Relaxed structures from a DFT study of these cases:
- interstitial Cl in Rh (Fm-3m)
- Cl on Rh's site in Rh (Fm-3m)

They can include metastable forms and reference structures, such as a clean host or a free molecule. Learned potentials proposed many of the starting structures, and made any amorphous part.

A periodic cell (1 Cl and 216 Rh atoms), relaxed in r2SCAN:
217
Lattice="0 11.4064 11.4064 11.4064 0 11.4064 11.4064 11.4064 0" pbc="T T T"
Rh 7.604 7.604 -0.001
Cl 1.901 1.901 1.901
Rh 5.741 3.843 1.901
Rh 3.843 5.741 1.901
Rh 11.366 9.467 1.901
Rh 9.467 11.366 1.901
Rh 5.741 1.901 3.843
Rh 3.833 3.833 3.833
Rh 1.901 5.741 3.843
Rh 5.715 5.715 3.808
Rh 9.506 5.702 3.803
Rh 7.604 7.604 3.803
Rh 5.702 9.506 3.803
Rh 9.494 9.494 3.808
Rh 13.307 9.467 3.843
Rh 11.375 11.375 3.833
Rh 9.467 13.307 3.843
Rh 13.307 13.307 4.052
Rh 3.843 1.901 5.741
Rh 1.901 3.843 5.741
Rh 5.715 3.808 5.715
Rh 9.506 3.803 5.702
Rh 3.808 5.715 5.715
Rh 7.606 5.705 5.705
Rh 11.406 5.702 5.702
Rh 5.705 7.606 5.705
Rh 9.503 7.602 5.705
Rh 3.803 9.506 5.702
Rh 7.602 9.503 5.705
Rh 11.4 9.494 5.715
Rh 5.702 11.406 5.702
Rh 9.494 11.4 5.715
Rh 13.307 11.366 5.741
Rh 11.366 13.307 5.741
Rh 7.604 -0.001 7.604
Rh 7.604 3.803 7.604
Rh 5.705 5.705 7.606
Rh 9.503 5.705 7.602
Rh -0.001 7.604 7.604
Rh 3.803 7.604 7.604
Rh 7.604 7.604 7.604
Rh 11.406 7.604 7.604
Rh 15.209 7.604 7.604
Rh 5.705 9.503 7.602
Rh 9.503 9.503 7.606
Rh 13.307 9.502 7.613
Rh 7.604 11.406 7.604
Rh 11.402 11.402 7.617
Rh 15.213 11.402 7.617
Rh 9.502 13.307 7.613
Rh 13.307 13.307 7.613
Rh 17.113 13.307 7.613
Rh 7.604 15.209 7.604
Rh 11.402 15.213 7.617
Rh 15.213 15.213 7.617
Rh 13.307 17.113 7.613
Rh 11.366 1.901 9.467
Rh 5.702 3.803 9.506
Rh 9.494 3.808 9.494
Rh 13.307 3.843 9.467
Rh 3.803 5.702 9.506
Rh 7.602 5.705 9.503
Rh 11.4 5.715 9.494
Rh 5.705 7.602 9.503
Rh 9.503 7.606 9.503
Rh 13.307 7.613 9.502
Rh 3.808 9.494 9.494
Rh 7.606 9.503 9.503
Rh 11.406 9.506 9.506
Rh 15.209 9.506 9.506
Rh 1.901 11.366 9.467
Rh 5.715 11.4 9.494
Rh 9.506 11.406 9.506
Rh 13.307 11.407 9.509
Rh 17.109 11.406 9.506
Rh 3.843 13.307 9.467
Rh 7.613 13.307 9.502
Rh 11.407 13.307 9.509
Rh 15.208 13.307 9.509
Rh 19.002 13.307 9.502
Rh 9.506 15.209 9.506
Rh 13.307 15.208 9.509
Rh 11.406 17.109 9.506
Rh 13.307 19.002 9.502
Rh 9.467 1.901 11.366
Rh 11.375 3.833 11.375
Rh 5.702 5.702 11.406
Rh 9.494 5.715 11.4
Rh 13.307 5.741 11.366
Rh 7.604 7.604 11.406
Rh 11.402 7.617 11.402
Rh 15.213 7.617 11.402
Rh 1.901 9.467 11.366
Rh 5.715 9.494 11.4
Rh 9.506 9.506 11.406
Rh 13.307 9.509 11.407
Rh 17.109 9.506 11.406
Rh 3.833 11.375 11.375
Rh 7.617 11.402 11.402
Rh 11.407 11.407 11.407
Rh 15.208 11.407 11.407
Rh 18.998 11.402 11.402
Rh 5.741 13.307 11.366
Rh 9.509 13.307 11.407
Rh 13.307 13.307 11.408
Rh 17.106 13.307 11.407
Rh 7.617 15.213 11.402
Rh 11.407 15.208 11.407
Rh 15.208 15.208 11.407
Rh 18.998 15.213 11.402
Rh 9.506 17.109 11.406
Rh 13.307 17.106 11.407
Rh 11.402 18.998 11.402
Rh 15.213 18.998 11.402
Rh 9.467 3.843 13.307
Rh 13.307 4.052 13.307
Rh 11.366 5.741 13.307
Rh 9.502 7.613 13.307
Rh 13.307 7.613 13.307
Rh 17.113 7.613 13.307
Rh 3.843 9.467 13.307
Rh 7.613 9.502 13.307
Rh 11.407 9.509 13.307
Rh 15.208 9.509 13.307
Rh 19.002 9.502 13.307
Rh 5.741 11.366 13.307
Rh 9.509 11.407 13.307
Rh 13.307 11.408 13.307
Rh 17.106 11.407 13.307
Rh 4.052 13.307 13.307
Rh 7.613 13.307 13.307
Rh 11.408 13.307 13.307
Rh 15.207 13.307 13.307
Rh 19.002 13.307 13.307
Rh 22.563 13.307 13.307
Rh 9.509 15.208 13.307
Rh 13.307 15.207 13.307
Rh 17.106 15.208 13.307
Rh 7.613 17.113 13.307
Rh 11.407 17.106 13.307
Rh 15.208 17.106 13.307
Rh 19.002 17.113 13.307
Rh 9.502 19.002 13.307
Rh 13.307 19.002 13.307
Rh 17.113 19.002 13.307
Rh 13.307 22.563 13.307
Rh 7.604 7.604 15.209
Rh 11.402 7.617 15.213
Rh 15.213 7.617 15.213
Rh 9.506 9.506 15.209
Rh 13.307 9.509 15.208
Rh 7.617 11.402 15.213
Rh 11.407 11.407 15.208
Rh 15.208 11.407 15.208
Rh 18.998 11.402 15.213
Rh 9.509 13.307 15.208
Rh 13.307 13.307 15.207
Rh 17.106 13.307 15.208
Rh 7.617 15.213 15.213
Rh 11.407 15.208 15.208
Rh 15.208 15.208 15.208
Rh 18.998 15.213 15.213
Rh 22.782 15.24 15.24
Rh 13.307 17.106 15.208
Rh 17.109 17.109 15.209
Rh 20.9 17.121 15.215
Rh 11.402 18.998 15.213
Rh 15.213 18.998 15.213
Rh 17.121 20.9 15.215
Rh 15.24 22.782 15.24
Rh 13.307 7.613 17.113
Rh 11.406 9.506 17.109
Rh 9.506 11.406 17.109
Rh 13.307 11.407 17.106
Rh 7.613 13.307 17.113
Rh 11.407 13.307 17.106
Rh 15.208 13.307 17.106
Rh 19.002 13.307 17.113
Rh 13.307 15.208 17.106
Rh 17.109 15.209 17.109
Rh 20.9 15.215 17.121
Rh 15.209 17.109 17.109
Rh 19.009 17.112 17.112
Rh 22.807 17.121 17.121
Rh 13.307 19.002 17.113
Rh 17.112 19.009 17.112
Rh 20.91 19.013 17.112
Rh 15.215 20.9 17.121
Rh 19.013 20.91 17.112
Rh 17.121 22.807 17.121
Rh 13.307 9.502 19.002
Rh 11.402 11.402 18.998
Rh 15.213 11.402 18.998
Rh 9.502 13.307 19.002
Rh 13.307 13.307 19.002
Rh 17.113 13.307 19.002
Rh 11.402 15.213 18.998
Rh 15.213 15.213 18.998
Rh 13.307 17.113 19.002
Rh 17.112 17.112 19.009
Rh 20.91 17.112 19.013
Rh 19.011 19.011 19.011
Rh 17.112 20.91 19.013
Rh 20.91 20.91 19.009
Rh 17.121 15.215 20.9
Rh 15.215 17.121 20.9
Rh 19.013 17.112 20.91
Rh 17.112 19.013 20.91
Rh 20.91 19.009 20.91
Rh 19.009 20.91 20.91
Rh 22.807 20.9 20.9
Rh 20.9 22.807 20.9
Rh 13.307 13.307 22.563
Rh 15.24 15.24 22.782
Rh 17.121 17.121 22.807
Rh 20.9 20.9 22.807
Rh 22.782 22.782 22.782

A periodic cell (1 Cl and 215 Rh atoms), relaxed in r2SCAN:
216
Lattice="0 11.4064 11.4064 11.4064 0 11.4064 11.4064 11.4064 0" pbc="T T T"
Rh 3.808 3.809 0
Rh 5.693 5.694 0
Rh 7.6 7.6 0
Rh 1.934 0.031 1.934
Rh 3.806 1.906 1.904
Rh 1.903 3.803 1.903
Rh 5.705 3.803 1.905
Rh 3.802 5.706 1.903
Rh 7.601 5.701 1.901
Rh 9.492 7.585 1.914
Rh 7.597 9.502 1.907
Rh 11.406 9.468 1.954
Rh 3.812 -0.001 3.812
Rh 1.904 1.906 3.806
Rh 5.706 1.904 3.804
Rh 0 3.809 3.808
Rh 3.803 3.804 3.803
Rh 7.605 3.804 3.802
Rh 1.903 5.706 3.802
Rh 5.702 5.704 3.803
Rh 9.506 5.701 3.805
Rh 3.803 7.606 3.803
Rh 7.6 7.602 3.806
Rh 11.406 7.6 3.806
Rh 5.702 9.504 3.801
Rh 9.499 9.502 3.81
Rh 13.314 9.502 3.81
Rh 7.594 11.406 3.812
Rh 11.406 11.422 3.792
Rh 5.703 -0.002 5.703
Rh 3.804 1.904 5.706
Rh 7.602 1.904 5.7
Rh 1.905 3.803 5.705
Rh 5.703 3.804 5.703
Rh 9.502 3.803 5.702
Rh 0 5.694 5.693
Rh 3.803 5.704 5.702
Rh 7.603 5.704 5.704
Rh 11.406 5.694 5.713
Rh 5.703 7.604 5.703
Rh 9.506 7.604 5.706
Rh 13.307 7.604 5.706
Rh 3.801 9.504 5.702
Rh 7.605 9.504 5.705
Rh 11.406 9.508 5.703
Rh 15.207 9.504 5.705
Rh 5.703 11.405 5.703
Rh 9.505 11.408 5.705
Rh 13.308 11.408 5.705
Rh 11.406 13.309 5.704
Rh 7.594 -0.001 7.594
Rh 5.7 1.904 7.602
Rh 9.502 1.906 7.6
Rh 3.802 3.804 7.605
Rh 7.604 3.804 7.604
Rh 11.406 3.809 7.598
Rh 1.901 5.701 7.601
Rh 5.704 5.704 7.603
Rh 9.503 5.706 7.605
Rh 13.31 5.706 7.605
Rh 0 7.6 7.6
Rh 3.806 7.602 7.6
Rh 7.604 7.606 7.604
Rh 11.406 7.606 7.606
Rh 15.209 7.606 7.604
Rh 1.907 9.502 7.597
Rh 5.705 9.504 7.605
Rh 9.506 9.506 7.605
Rh 13.306 9.506 7.605
Rh 17.108 9.504 7.605
Rh 3.812 11.406 7.594
Rh 7.606 11.406 7.606
Rh 11.406 11.407 7.604
Rh 15.207 11.406 7.606
Rh 9.505 13.307 7.604
Rh 13.307 13.307 7.604
Rh 7.605 15.21 7.605
Rh 11.406 15.207 7.604
Rh 9.506 17.108 7.601
Rh 9.472 0.031 9.472
Rh 7.6 1.906 9.502
Rh 11.406 1.923 9.496
Rh 5.702 3.803 9.502
Rh 9.504 3.803 9.504
Rh 13.309 3.803 9.504
Rh 3.805 5.701 9.506
Rh 7.605 5.706 9.503
Rh 11.406 5.704 9.505
Rh 15.208 5.706 9.503
Rh 1.914 7.585 9.492
Rh 5.706 7.604 9.506
Rh 9.506 7.604 9.506
Rh 13.307 7.604 9.506
Rh 17.107 7.604 9.506
Rh 3.81 9.502 9.499
Rh 7.605 9.506 9.506
Rh 11.406 9.506 9.506
Rh 15.208 9.506 9.506
Rh 19.003 9.502 9.499
Rh 5.705 11.408 9.505
Rh 9.505 11.407 9.505
Rh 13.307 11.407 9.505
Rh 17.108 11.408 9.505
Rh 7.604 13.307 9.505
Rh 11.406 13.307 9.505
Rh 15.209 13.307 9.505
Rh 9.505 15.207 9.505
Rh 13.307 15.207 9.505
Rh 7.601 17.108 9.506
Rh 11.406 17.106 9.504
Rh 9.496 1.923 11.406
Rh 13.317 1.923 11.406
Rh 7.598 3.809 11.406
Rh 11.406 3.786 11.406
Rh 5.713 5.694 11.406
Rh 9.505 5.704 11.406
Rh 13.307 5.704 11.406
Rh 3.806 7.6 11.406
Rh 7.606 7.606 11.406
Rh 11.406 7.604 11.406
Rh 15.207 7.606 11.406
Rh 1.954 9.468 11.406
Rh 5.703 9.508 11.406
Rh 9.506 9.506 11.406
Rh 13.307 9.506 11.406
Rh 17.11 9.508 11.406
Rh 20.859 9.468 11.406
Rh 3.792 11.422 11.406
Rh 7.604 11.407 11.406
Rh 11.406 11.406 11.406
Rh 15.208 11.407 11.406
Rh 19.021 11.422 11.406
Rh 5.704 13.309 11.406
Rh 9.505 13.307 11.406
Rh 13.308 13.307 11.406
Rh 17.109 13.309 11.406
Rh 7.604 15.207 11.406
Rh 11.406 15.206 11.406
Rh 15.209 15.207 11.406
Rh 9.504 17.106 11.406
Rh 13.309 17.106 11.406
Rh 11.406 18.988 11.406
Cl 11.406 22.292 11.406
Rh 11.406 1.923 13.317
Rh 9.504 3.803 13.309
Rh 7.605 5.706 13.31
Rh 11.406 5.704 13.307
Rh 5.706 7.604 13.307
Rh 9.506 7.604 13.307
Rh 13.307 7.604 13.307
Rh 17.107 7.604 13.307
Rh 3.81 9.502 13.314
Rh 7.605 9.506 13.306
Rh 11.406 9.506 13.307
Rh 15.208 9.506 13.306
Rh 5.705 11.408 13.308
Rh 9.505 11.407 13.307
Rh 13.307 11.407 13.307
Rh 17.108 11.408 13.308
Rh 20.879 11.437 13.341
Rh 7.604 13.307 13.307
Rh 11.406 13.307 13.308
Rh 15.209 13.307 13.307
Rh 19.007 13.313 13.311
Rh 9.505 15.207 13.307
Rh 13.307 15.207 13.307
Rh 17.108 15.209 13.311
Rh 11.406 17.106 13.309
Rh 15.212 17.108 13.307
Rh 13.321 18.991 13.321
Rh 9.503 5.706 15.208
Rh 7.604 7.606 15.209
Rh 11.406 7.606 15.207
Rh 5.705 9.504 15.207
Rh 9.506 9.506 15.208
Rh 13.306 9.506 15.208
Rh 7.606 11.406 15.207
Rh 11.406 11.407 15.208
Rh 15.207 11.406 15.207
Rh 9.505 13.307 15.209
Rh 13.307 13.307 15.209
Rh 17.107 13.311 15.211
Rh 20.909 13.313 15.213
Rh 11.406 15.207 15.209
Rh 15.208 15.21 15.208
Rh 19.01 15.211 15.209
Rh 13.307 17.108 15.212
Rh 17.11 17.11 15.209
Rh 15.213 19.008 15.213
Rh 9.506 7.604 17.107
Rh 13.307 7.604 17.107
Rh 7.605 9.504 17.108
Rh 11.406 9.508 17.11
Rh 9.505 11.408 17.108
Rh 13.308 11.408 17.108
Rh 11.406 13.309 17.109
Rh 15.211 13.311 17.107
Rh 19.009 13.311 17.112
Rh 13.311 15.209 17.108
Rh 17.11 15.211 17.11
Rh 20.908 15.209 17.111
Rh 15.209 17.11 17.11
Rh 19.01 17.11 17.109
Rh 17.11 19.01 17.11
Rh 9.499 9.502 19.003
Rh 11.406 11.422 19.021
Rh 13.311 13.313 19.007
Rh 17.112 13.311 19.009
Rh 15.209 15.211 19.01
Rh 17.109 17.11 19.01
Rh 19.006 19.008 19.006
Rh 11.406 9.468 20.859
Rh 13.341 11.437 20.879
Rh 15.213 13.313 20.909
Rh 17.111 15.209 20.908
Rh 20.898 18.991 20.898

A periodic cell (1 Cl and 215 Rh atoms), relaxed in r2SCAN:
216
Lattice="0 11.4064 11.4064 11.4064 0 11.4064 11.4064 11.4064 0" pbc="T T T"
Rh 3.807 3.807 -0.001
Rh 5.714 5.714 0.001
Rh 7.598 7.598 0.001
Cl 0.281 0.281 0.281
Rh 3.817 1.91 1.91
Rh 1.91 3.817 1.91
Rh 7.605 5.701 1.904
Rh 5.701 7.605 1.904
Rh 9.503 7.602 1.903
Rh 7.602 9.503 1.903
Rh 11.39 9.465 1.926
Rh 9.465 11.39 1.926
Rh 3.807 -0.001 3.807
Rh 1.91 1.91 3.817
Rh -0.001 3.807 3.807
Rh 3.807 3.807 3.807
Rh 7.602 3.801 3.801
Rh 5.703 5.703 3.802
Rh 9.503 5.7 3.803
Rh 3.801 7.602 3.801
Rh 7.602 7.602 3.802
Rh 11.407 7.596 3.81
Rh 5.7 9.503 3.803
Rh 9.497 9.497 3.811
Rh 7.596 11.407 3.81
Rh 11.396 11.396 3.803
Rh 5.714 0.001 5.714
Rh 7.605 1.904 5.701
Rh 5.703 3.802 5.703
Rh 9.503 3.803 5.7
Rh 0.001 5.714 5.714
Rh 3.802 5.703 5.703
Rh 7.602 5.702 5.702
Rh 11.407 5.703 5.703
Rh 1.904 7.605 5.701
Rh 5.702 7.602 5.702
Rh 9.502 7.601 5.705
Rh 13.31 7.603 5.705
Rh 3.803 9.503 5.7
Rh 7.601 9.502 5.705
Rh 11.405 9.503 5.706
Rh 15.211 9.505 5.707
Rh 5.703 11.407 5.703
Rh 9.503 11.405 5.706
Rh 13.307 11.405 5.705
Rh 7.603 13.31 5.705
Rh 11.405 13.307 5.705
Rh 15.209 13.305 5.704
Rh 9.505 15.211 5.707
Rh 13.305 15.209 5.704
Rh 7.598 0.001 7.598
Rh 5.701 1.904 7.605
Rh 9.503 1.903 7.602
Rh 3.801 3.801 7.602
Rh 7.602 3.802 7.602
Rh 11.407 3.81 7.596
Rh 1.904 5.701 7.605
Rh 5.702 5.702 7.602
Rh 9.502 5.705 7.601
Rh 13.31 5.705 7.603
Rh 0.001 7.598 7.598
Rh 3.802 7.602 7.602
Rh 7.604 7.604 7.604
Rh 11.406 7.605 7.605
Rh 15.208 7.604 7.604
Rh 1.903 9.503 7.602
Rh 5.705 9.502 7.601
Rh 9.505 9.505 7.605
Rh 13.307 9.506 7.605
Rh 17.108 9.503 7.604
Rh 3.81 11.407 7.596
Rh 7.605 11.406 7.605
Rh 11.406 11.406 7.605
Rh 15.208 11.407 7.606
Rh 5.705 13.31 7.603
Rh 9.506 13.307 7.605
Rh 13.307 13.307 7.605
Rh 7.604 15.208 7.604
Rh 11.407 15.208 7.606
Rh 9.503 17.108 7.604
Rh 7.602 1.903 9.503
Rh 11.39 1.926 9.465
Rh 5.7 3.803 9.503
Rh 9.497 3.811 9.497
Rh 3.803 5.7 9.503
Rh 7.601 5.705 9.502
Rh 11.405 5.706 9.503
Rh 15.211 5.707 9.505
Rh 1.903 7.602 9.503
Rh 5.705 7.601 9.502
Rh 9.505 7.605 9.505
Rh 13.307 7.605 9.506
Rh 17.108 7.604 9.503
Rh 3.811 9.497 9.497
Rh 7.605 9.505 9.505
Rh 11.406 9.505 9.505
Rh 15.209 9.506 9.506
Rh 1.926 11.39 9.465
Rh 5.706 11.405 9.503
Rh 9.505 11.406 9.505
Rh 13.308 11.406 9.506
Rh 17.109 11.406 9.505
Rh 7.605 13.307 9.506
Rh 11.406 13.308 9.506
Rh 15.208 13.307 9.506
Rh 5.707 15.211 9.505
Rh 9.506 15.209 9.506
Rh 13.307 15.208 9.506
Rh 7.604 17.108 9.503
Rh 11.406 17.109 9.505
Rh 9.465 1.926 11.39
Rh 7.596 3.81 11.407
Rh 11.396 3.803 11.396
Rh 5.703 5.703 11.407
Rh 9.503 5.706 11.405
Rh 13.307 5.705 11.405
Rh 3.81 7.596 11.407
Rh 7.605 7.605 11.406
Rh 11.406 7.605 11.406
Rh 15.208 7.606 11.407
Rh 1.926 9.465 11.39
Rh 5.706 9.503 11.405
Rh 9.505 9.505 11.406
Rh 13.308 9.506 11.406
Rh 17.109 9.505 11.406
Rh 3.803 11.396 11.396
Rh 7.605 11.406 11.406
Rh 11.407 11.407 11.407
Rh 15.209 11.406 11.406
Rh 19.026 11.401 11.401
Rh 5.705 13.307 11.405
Rh 9.506 13.308 11.406
Rh 13.307 13.307 11.406
Rh 17.109 13.307 11.406
Rh 7.606 15.208 11.407
Rh 11.406 15.209 11.406
Rh 15.207 15.207 11.407
Rh 9.505 17.109 11.406
Rh 13.307 17.109 11.406
Rh 11.401 19.026 11.401
Rh 7.603 5.705 13.31
Rh 11.405 5.705 13.307
Rh 15.209 5.704 13.305
Rh 5.705 7.603 13.31
Rh 9.506 7.605 13.307
Rh 13.307 7.605 13.307
Rh 7.605 9.506 13.307
Rh 11.406 9.506 13.308
Rh 15.208 9.506 13.307
Rh 5.705 11.405 13.307
Rh 9.506 11.406 13.308
Rh 13.307 11.406 13.307
Rh 17.109 11.406 13.307
Rh 7.605 13.307 13.307
Rh 11.406 13.307 13.307
Rh 15.208 13.307 13.307
Rh 19.007 13.311 13.311
Rh 5.704 15.209 13.305
Rh 9.506 15.208 13.307
Rh 13.307 15.208 13.307
Rh 17.107 15.208 13.308
Rh 20.901 15.221 13.313
Rh 11.406 17.109 13.307
Rh 15.208 17.107 13.308
Rh 13.311 19.007 13.311
Rh 15.221 20.901 13.313
Rh 22.783 13.356 13.356
Rh 13.356 22.783 13.356
Rh 9.505 5.707 15.211
Rh 13.305 5.704 15.209
Rh 7.604 7.604 15.208
Rh 11.407 7.606 15.208
Rh 5.707 9.505 15.211
Rh 9.506 9.506 15.209
Rh 13.307 9.506 15.208
Rh 7.606 11.407 15.208
Rh 11.406 11.406 15.209
Rh 15.207 11.407 15.207
Rh 5.704 13.305 15.209
Rh 9.506 13.307 15.208
Rh 13.307 13.307 15.208
Rh 17.107 13.308 15.208
Rh 20.901 13.313 15.221
Rh 11.407 15.207 15.207
Rh 15.208 15.208 15.208
Rh 19.007 15.212 15.212
Rh 13.308 17.107 15.208
Rh 17.109 17.109 15.21
Rh 15.212 19.007 15.212
Rh 13.313 20.901 15.221
Rh 9.503 7.604 17.108
Rh 7.604 9.503 17.108
Rh 11.406 9.505 17.109
Rh 9.505 11.406 17.109
Rh 13.307 11.406 17.109
Rh 11.406 13.307 17.109
Rh 15.208 13.308 17.107
Rh 13.308 15.208 17.107
Rh 17.109 15.21 17.109
Rh 15.21 17.109 17.109
Rh 19.01 17.11 17.11
Rh 17.11 19.01 17.11
Rh 11.401 11.401 19.026
Rh 13.311 13.311 19.007
Rh 15.212 15.212 19.007
Rh 17.11 17.11 19.01
Rh 19.011 19.011 19.011
Rh 20.91 20.91 19.01
Rh 15.221 13.313 20.901
Rh 13.313 15.221 20.901
Rh 20.91 19.01 20.91
Rh 19.01 20.91 20.91
Rh 22.804 20.897 20.897
Rh 20.897 22.804 20.897
Rh 13.356 13.356 22.783
Rh 20.897 20.897 22.804
